Relaxed surfaces of NNi8 (Pmma)

Miller indices refer to the conventional cell with roughly a = 3.7 Å, b = 3.6 Å, c = 13.9 Å. A slab's termination, or an adsorbate's site, needn't be the most stable one. Unless it was free, the lattice is the bulk crystal's, which may come from another functional.

A (001) slab (4 N and 32 Ni atoms), relaxed in r2SCAN:
36
Lattice="3.59 0 0 0 3.6361 0 0 0 40.3133" pbc="T T F"
N 1.795 2.727 6.936
Ni 1.795 0.909 7.169
Ni 0 2.727 7.169
Ni 1.795 2.727 8.916
Ni 0 0.909 8.967
Ni 1.795 0.909 10.594
Ni 0 2.727 10.593
Ni 1.795 2.727 12.245
Ni 0 0.909 12.251
Ni 1.795 0.909 13.916
Ni 0 2.727 13.911
Ni 0 0.909 15.57
Ni 1.795 2.727 15.57
Ni 1.795 0.909 17.216
Ni 0 2.727 17.221
N 1.795 0.909 19.052
Ni 1.795 2.727 19.096
Ni 0 0.909 19.166
Ni 0 2.727 21.147
Ni 1.795 0.909 21.222
N 1.795 2.727 21.26
Ni 0 0.909 23.093
Ni 1.795 2.727 23.097
Ni 1.795 0.909 24.743
Ni 0 2.727 24.743
Ni 0 0.909 26.402
Ni 1.795 2.727 26.397
Ni 1.795 0.909 28.068
Ni 0 2.727 28.063
Ni 0 0.909 29.72
Ni 1.795 2.727 29.719
Ni 0 2.727 31.345
Ni 1.795 0.909 31.397
Ni 0 0.909 33.144
Ni 1.795 2.727 33.144
N 1.795 0.909 33.376
